Relaxed surfaces of SiGeTe2 (R3m)

Miller indices refer to the conventional cell with roughly a = 4.1 Å, c = 21.7 Å. A slab's termination, or an adsorbate's site, needn't be the most stable one. Unless it was free, the lattice is the bulk crystal's, which may come from another functional.

A (0001) slab (2 Ge, 2 Si and 4 Te atoms), relaxed in r2SCAN with the first 4 atoms held:
8
Lattice="4.1236 0 0 -2.0618 3.5711 0 0 0 26.4576" pbc="T T F"
Si 2.062 1.19 10.665
Te 0 0 12.046
Ge 0 2.381 14.411
Te 2.062 1.19 15.886
Ge 0 0 7.096
Te 0 2.381 8.569
Si 0 0 17.972
Te 0 2.381 19.327

A (11-20) slab (7 Ge, 7 Si and 14 Te atoms), relaxed in r2SCAN:
28
Lattice="7.1423 0 0 2.3808 7.2814 0 0 0 26.6308" pbc="T T F"
Te 2.322 1.275 7.148
Te 7.057 5.095 7.133
Ge 4.925 3.502 7.341
Si 2.575 7.145 7.376
Si 5.982 7.042 8.929
Ge 1.177 3.559 9.038
Te 5.895 1.386 9.122
Te 3.529 5.173 9.121
Te 7.077 5.122 11.249
Te 2.314 1.333 11.276
Ge 4.804 3.718 11.334
Si 0.07 0.029 11.367
Te 5.864 1.449 13.315
Ge 1.182 3.611 13.315
Te 3.49 5.263 13.315
Si 5.906 7.224 13.315
Si 0.07 0.029 15.264
Ge 4.804 3.718 15.297
Te 2.314 1.333 15.355
Te 7.077 5.122 15.382
Te 5.895 1.386 17.509
Te 3.529 5.173 17.51
Ge 1.177 3.559 17.593
Si 5.982 7.042 17.702
Ge 4.925 3.502 19.29
Si 2.575 7.145 19.255
Te 2.322 1.275 19.482
Te 7.057 5.095 19.498

A (10-14) slab (5 Ge, 5 Si and 10 Te atoms), relaxed in r2SCAN with the first 4 atoms held:
20
Lattice="4.1236 0 0 0 8.7001 0 0 0 26.5135" pbc="T T F"
Ge 0 4.363 13.108
Si 0 8.624 13.166
Te 2.062 6.249 13.297
Te 2.062 1.732 13.406
Te 2.062 1.886 7.395
Te 2.062 6.133 7.439
Ge 0 0.071 7.503
Si 0 4.413 7.551
Ge 2.062 2.175 10.242
Te 0 4.087 10.244
Si 2.062 6.492 10.239
Te 0 8.312 10.285
Te 0 3.806 16.316
Te 0 8.305 16.264
Ge 2.062 6.411 16.388
Si 2.062 1.994 16.475
Si 0 4.198 18.976
Ge 0 8.59 19.023
Te 2.062 1.728 19.197
Te 2.062 5.937 19.198

A (1 0 -1 10) slab (7 Ge, 7 Si and 14 Te atoms), relaxed in r2SCAN with the first 12 atoms held:
28
Lattice="4.1236 0 0 0 13.9542 0 0 0 27.7711" pbc="T T F"
Ge 0 5.707 11.324
Si 2.062 12.629 11.414
Te 0 10.539 12.55
Te 2.062 3.458 12.72
Ge 2.062 8.754 13.187
Si 0 1.721 13.278
Te 2.062 13.585 14.414
Te 0 6.504 14.584
Si 2.062 4.768 15.141
Ge 0 11.8 15.051
Te 0 2.677 16.277
Te 2.062 9.55 16.447
Te 0 8.418 7.249
Si 2.062 6.841 7.957
Te 0 4.285 8.961
Te 2.062 11.44 8.986
Si 0 9.781 9.599
Ge 2.062 2.735 9.927
Te 2.062 7.484 10.609
Te 0 0.374 10.885
Ge 2.062 0.832 16.912
Si 0 7.912 17.211
Te 2.062 5.683 17.999
Te 0 12.638 18.203
Ge 0 3.948 18.721
Si 2.062 10.993 18.708
Te 0 8.694 19.928
Ge 2.062 6.958 20.502
